Relaxed structures: P63mc GaN(0001)A on Fm-3m ZrO2(111)

4 cells of GaN(0001)A on 3 of ZrO2(111), with [2-1-10] along [1-21]; the film is strained by −2.2% and −2.2% in the plane and +1.1% along its normal. The learned potential PET-MAD placed the film on the substrate, for up to three pairs of terminations. DFT then relaxed up to 6 Å on each side of the interface, with the rest of the substrate held and the rest of the film rigid, and the same atoms of each slab alone.

The interface (36 Ga, 36 N, 42 O and 21 Zr atoms), relaxed in r2SCAN+rVV10:
135
Lattice="0 6.2226 0 -5.3889 -3.1113 0 0 0 57.6" pbc="T T F"
O -5.386 -1.037 7.165
O -3.59 2.074 7.165
O -1.793 5.186 7.165
Zr -3.594 -0.008 7.959
Zr -1.798 3.103 7.959
Zr -0.002 6.214 7.959
O -5.387 1.035 8.699
O -1.794 1.035 8.699
O -3.591 4.146 8.699
O -3.592 -0.002 10.107
O -5.388 3.109 10.107
O -1.796 3.109 10.107
Zr -3.597 -2.076 10.852
Zr -1.801 1.035 10.852
Zr -0.004 4.146 10.852
O -5.388 -1.039 11.581
O -3.592 2.073 11.581
O -1.796 5.184 11.581
O -3.593 -2.074 13.051
O -1.796 1.037 13.051
O 0 4.148 13.051
Zr -1.796 -1.037 13.784
Zr -3.593 2.074 13.784
Zr 0 2.074 13.784
O -3.593 0 14.518
O 0 0 14.518
O -1.796 3.111 14.518
O -1.796 -1.037 15.985
O -3.593 2.074 15.985
O 0 2.074 15.985
Zr -3.593 0 16.718
Zr 0 0 16.718
Zr -1.796 3.111 16.718
O -3.593 -2.074 17.451
O -1.796 1.037 17.451
O 0 4.148 17.451
O -3.593 0 18.918
O 0 0 18.918
O -1.796 3.111 18.918
Zr -3.593 -2.074 19.651
Zr -1.796 1.037 19.651
Zr 0 4.148 19.651
O -1.796 -1.037 20.385
O -3.593 2.074 20.385
O 0 2.074 20.385
O -5.388 1.029 21.817
O -1.82 1.042 21.825
O -3.568 4.156 21.895
Zr -0.027 2.013 22.584
Zr -3.608 2.122 22.564
Zr -1.748 5.149 22.579
O -0.076 -0.036 23.245
O -3.618 0.107 23.308
O -1.683 3.052 23.34
O -3.627 2.297 24.792
O -1.927 5.094 24.815
O -5.185 -1.235 24.89
Zr -3.591 0.22 25.335
Zr -1.635 3.009 25.578
Zr -0.171 6.099 25.651
O -5.263 0.929 26.224
O -1.963 1.028 26.253
O -2.327 3.797 27.21
N -5.191 -2.785 27.591
Ga -4.469 -1.357 28.829
Ga -1.552 0.368 28.767
Ga -4.47 2.033 28.838
Ga -1.796 3.516 28.978
N -3.503 0.342 29.169
N -0.859 1.976 29.562
N -0.84 5.01 29.615
N -3.524 3.458 29.722
Ga -3.528 0.357 31.381
Ga -0.849 1.933 31.492
Ga -0.841 5.026 31.52
Ga -3.537 3.469 31.585
N -1.756 0.369 32.14
N -4.434 -1.163 32.154
N -4.426 1.88 32.165
N -1.731 3.475 32.206
Ga -4.433 -1.195 34.108
Ga -1.739 0.361 34.108
Ga -4.433 1.917 34.108
Ga -1.739 3.472 34.108
N -3.536 0.361 34.786
N -0.841 1.916 34.786
N -3.536 3.472 34.786
N -0.841 5.028 34.786
Ga -3.536 0.362 36.731
Ga -0.841 1.918 36.731
Ga -3.536 3.473 36.731
Ga -0.841 5.029 36.731
N -4.434 -1.193 37.408
N -1.74 0.362 37.408
N -4.434 1.918 37.408
N -1.74 3.474 37.408
Ga -4.433 -1.195 39.351
Ga -1.739 0.361 39.351
Ga -4.433 1.917 39.351
Ga -1.739 3.472 39.351
N -3.536 0.361 40.029
N -0.841 1.916 40.029
N -3.536 3.472 40.029
N -0.841 5.028 40.029
Ga -3.536 0.362 41.974
Ga -0.841 1.918 41.974
Ga -3.536 3.473 41.974
Ga -0.841 5.029 41.974
N -4.434 -1.193 42.651
N -1.74 0.362 42.651
N -4.434 1.918 42.651
N -1.74 3.474 42.651
Ga -4.433 -1.195 44.593
Ga -1.739 0.361 44.593
Ga -4.433 1.917 44.593
Ga -1.739 3.472 44.593
N -3.536 0.361 45.271
N -0.841 1.916 45.271
N -3.536 3.472 45.271
N -0.841 5.028 45.271
Ga -3.546 0.38 47.214
Ga -0.841 1.917 47.213
Ga -3.546 3.454 47.214
Ga -0.817 5.028 47.214
N -4.445 -1.194 47.881
N -1.732 0.37 47.882
N -4.433 1.917 47.86
N -1.732 3.463 47.881
Ga -4.213 -1.197 49.814
Ga -1.847 0.167 49.814
Ga -1.843 3.653 49.817
Ga -4.43 1.915 49.874
N -3.55 0.385 50.465
N -3.548 3.443 50.465
N -0.808 5.024 50.465

The strained slab of P63mc GaN(0001)A alone (36 Ga and 36 N atoms), relaxed in r2SCAN+rVV10:
72
Lattice="0 6.2226 0 -5.3889 -3.1113 0 0 0 36" pbc="T T F"
N -2.635 -1.201 6.536
Ga -4.247 -1.201 7.674
Ga -1.829 0.195 7.674
Ga -1.829 3.626 7.674
N -0.839 1.911 8.116
Ga -4.431 1.91 8.297
N -3.535 0.359 8.615
N -3.535 3.462 8.616
N -0.834 5.022 8.616
Ga -0.838 1.912 10.282
Ga -3.525 0.343 10.53
Ga -3.525 3.482 10.53
Ga -0.854 5.024 10.53
N -4.471 -1.199 11.128
N -1.717 0.391 11.128
N -1.717 3.434 11.128
N -4.431 1.912 11.174
Ga -4.431 -1.197 13.084
Ga -1.736 0.358 13.084
Ga -4.431 1.914 13.084
Ga -1.736 3.47 13.084
N -3.533 0.358 13.762
N -0.839 1.914 13.762
N -3.533 3.469 13.762
N -0.839 5.025 13.762
Ga -3.533 0.359 15.707
Ga -0.839 1.915 15.707
Ga -3.533 3.471 15.707
Ga -0.839 5.026 15.707
N -4.431 -1.196 16.384
N -1.737 0.36 16.384
N -4.431 1.915 16.384
N -1.737 3.471 16.384
Ga -4.431 -1.197 18.327
Ga -1.736 0.358 18.327
Ga -4.431 1.914 18.327
Ga -1.736 3.47 18.327
N -3.533 0.358 19.005
N -0.839 1.914 19.005
N -3.533 3.469 19.005
N -0.839 5.025 19.005
Ga -3.533 0.359 20.949
Ga -0.839 1.915 20.949
Ga -3.533 3.471 20.949
Ga -0.839 5.026 20.949
N -4.431 -1.196 21.627
N -1.737 0.36 21.627
N -4.431 1.915 21.627
N -1.737 3.471 21.627
Ga -4.431 -1.197 23.569
Ga -1.736 0.358 23.569
Ga -4.431 1.914 23.569
Ga -1.736 3.47 23.569
N -3.533 0.358 24.247
N -0.839 1.914 24.247
N -3.533 3.469 24.247
N -0.839 5.025 24.247
Ga -3.543 0.378 26.19
Ga -0.838 1.914 26.189
Ga -3.543 3.451 26.19
Ga -0.815 5.025 26.19
N -4.43 1.914 26.836
N -4.442 -1.197 26.857
N -1.73 0.368 26.858
N -1.73 3.46 26.857
Ga -4.21 -1.2 28.79
Ga -1.844 0.165 28.79
Ga -1.841 3.651 28.793
Ga -4.428 1.913 28.85
N -3.547 0.383 29.441
N -3.546 3.441 29.441
N -0.805 5.022 29.441

The interface (36 Ga, 36 N, 42 O and 21 Zr atoms), relaxed in r2SCAN+rVV10:
135
Lattice="0 6.2226 0 -5.3889 -3.1113 0 0 0 57.6" pbc="T T F"
O -5.386 -1.037 6.58
O -3.59 2.074 6.58
O -1.793 5.186 6.58
Zr -3.594 -0.008 7.374
Zr -1.798 3.103 7.374
Zr -0.002 6.214 7.374
O -5.387 1.035 8.114
O -1.794 1.035 8.114
O -3.591 4.146 8.114
O -3.592 -0.002 9.521
O -5.388 3.109 9.521
O -1.796 3.109 9.521
Zr -3.597 -2.076 10.267
Zr -1.801 1.035 10.267
Zr -0.004 4.146 10.267
O -5.388 -1.039 10.996
O -3.592 2.073 10.996
O -1.796 5.184 10.996
O -3.593 -2.074 12.466
O -1.796 1.037 12.466
O 0 4.148 12.466
Zr -1.796 -1.037 13.199
Zr -3.593 2.074 13.199
Zr 0 2.074 13.199
O -3.593 0 13.932
O 0 0 13.932
O -1.796 3.111 13.932
O -1.796 -1.037 15.399
O -3.593 2.074 15.399
O 0 2.074 15.399
Zr -3.593 0 16.133
Zr 0 0 16.133
Zr -1.796 3.111 16.133
O -3.593 -2.074 16.866
O -1.796 1.037 16.866
O 0 4.148 16.866
O -3.593 0 18.332
O 0 0 18.332
O -1.796 3.111 18.332
Zr -3.593 -2.074 19.066
Zr -1.796 1.037 19.066
Zr 0 4.148 19.066
O -1.796 -1.037 19.799
O -3.593 2.074 19.799
O 0 2.074 19.799
O -3.603 -2.062 21.251
O -5.373 1.04 21.251
O -1.802 1.022 21.251
Zr -3.518 2.109 21.983
Zr -0.067 2.122 21.982
Zr -1.804 5.104 21.982
O -1.796 3.111 22.649
O -3.592 0 22.707
O 0 0 22.659
O -5.239 -1.156 24.244
O -1.768 -0.849 24.244
O -3.77 2.004 24.244
Zr 0 0 24.696
Zr -3.592 0 24.773
O -3.526 -1.895 26.133
O -5.266 0.889 26.133
O -1.985 1.005 26.133
Zr -1.796 3.112 26.9
Ga -4.34 -1.624 27.845
Ga -1.812 0.164 27.844
Ga -4.625 1.46 27.845
N -0.793 1.698 28.358
N -3.521 2.949 28.358
N -1.073 4.686 28.358
N -3.592 0 28.475
Ga -0.86 1.607 30.304
Ga -3.567 3.053 30.304
Ga -0.961 4.674 30.304
Ga -3.592 0 30.392
N -4.459 -1.592 30.997
N -1.78 0.045 30.997
N -4.537 1.547 30.997
N -1.796 3.111 31.015
Ga -4.49 -1.556 32.942
Ga -1.796 0 32.942
Ga -4.49 1.556 32.942
Ga -1.796 3.111 32.942
N -3.593 0 33.62
N -0.898 1.555 33.62
N -3.593 3.111 33.62
N -0.898 4.667 33.62
Ga -3.593 0.001 35.564
Ga -0.898 1.557 35.564
Ga -3.593 3.112 35.564
Ga -0.898 4.668 35.564
N -4.491 -1.554 36.242
N -1.797 0.001 36.242
N -4.491 1.557 36.242
N -1.797 3.112 36.242
Ga -4.49 -1.556 38.184
Ga -1.796 0 38.184
Ga -4.49 1.556 38.184
Ga -1.796 3.111 38.184
N -3.593 0 38.862
N -0.898 1.555 38.862
N -3.593 3.111 38.862
N -0.898 4.667 38.862
Ga -3.593 0.001 40.807
Ga -0.898 1.557 40.807
Ga -3.593 3.112 40.807
Ga -0.898 4.668 40.807
N -4.491 -1.554 41.484
N -1.797 0.001 41.484
N -4.491 1.557 41.484
N -1.797 3.112 41.484
Ga -4.49 -1.556 43.426
Ga -1.796 0 43.426
Ga -4.49 1.556 43.426
Ga -1.796 3.111 43.426
N -3.593 0 44.104
N -0.898 1.555 44.104
N -3.593 3.111 44.104
N -0.898 4.667 44.104
Ga -3.594 0.004 46.077
Ga -0.899 1.554 46.055
Ga -3.595 3.106 46.076
Ga -0.893 4.667 46.077
N -4.499 -1.556 46.691
N -1.793 0.006 46.695
N -4.49 1.555 46.695
N -1.792 3.103 46.692
Ga -4.465 -1.56 48.688
Ga -1.81 -0.024 48.696
Ga -1.81 3.13 48.694
Ga -4.493 1.552 48.752
N -3.596 -0.004 49.205
N -3.595 3.107 49.205
N -0.901 4.663 49.206
N -0.898 1.552 49.314
Ga -0.859 1.567 51.246

The strained slab of P63mc GaN(0001)A alone (36 Ga and 36 N atoms), relaxed in r2SCAN+rVV10:
72
Lattice="0 6.2226 0 -5.3889 -3.1113 0 0 0 38.4" pbc="T T F"
Ga -4.515 -1.6 7.608
Ga -1.735 0.003 7.609
Ga -4.518 1.609 7.608
N -3.589 0.005 7.913
N -0.925 1.613 7.903
N -3.528 3.115 7.904
N -0.927 4.615 7.903
Ga -0.913 1.592 9.848
Ga -3.553 3.116 9.848
Ga -0.913 4.64 9.846
Ga -3.589 0.005 9.969
N -4.492 -1.56 10.547
N -1.782 0.005 10.547
N -4.492 1.569 10.547
N -1.793 3.116 10.578
Ga -4.487 -1.549 12.501
Ga -1.792 0.006 12.501
Ga -4.487 1.562 12.501
Ga -1.792 3.118 12.501
N -3.589 0.006 13.179
N -0.895 1.562 13.179
N -3.589 3.117 13.179
N -0.895 4.673 13.179
Ga -3.589 0.007 15.124
Ga -0.895 1.563 15.124
Ga -3.589 3.119 15.124
Ga -0.895 4.674 15.124
N -4.487 -1.548 15.801
N -1.793 0.008 15.801
N -4.487 1.563 15.801
N -1.793 3.119 15.801
Ga -4.487 -1.549 17.744
Ga -1.792 0.006 17.744
Ga -4.487 1.562 17.744
Ga -1.792 3.118 17.744
N -3.589 0.006 18.422
N -0.895 1.562 18.422
N -3.589 3.117 18.422
N -0.895 4.673 18.422
Ga -3.589 0.007 20.366
Ga -0.895 1.563 20.366
Ga -3.589 3.119 20.366
Ga -0.895 4.674 20.366
N -4.487 -1.548 21.044
N -1.793 0.008 21.044
N -4.487 1.563 21.044
N -1.793 3.119 21.044
Ga -4.487 -1.549 22.986
Ga -1.792 0.006 22.986
Ga -4.487 1.562 22.986
Ga -1.792 3.118 22.986
N -3.589 0.006 23.664
N -0.895 1.562 23.664
N -3.589 3.117 23.664
N -0.895 4.673 23.664
Ga -3.591 0.011 25.637
Ga -0.895 1.561 25.615
Ga -3.591 3.112 25.636
Ga -0.89 4.673 25.637
N -4.495 -1.55 26.25
N -1.789 0.012 26.254
N -4.487 1.562 26.255
N -1.789 3.11 26.252
Ga -4.462 -1.553 28.248
Ga -1.807 -0.018 28.255
Ga -4.489 1.559 28.311
Ga -1.806 3.136 28.253
N -3.592 0.002 28.764
N -3.591 3.114 28.765
N -0.897 4.67 28.766
N -0.894 1.559 28.874
Ga -0.855 1.573 30.805
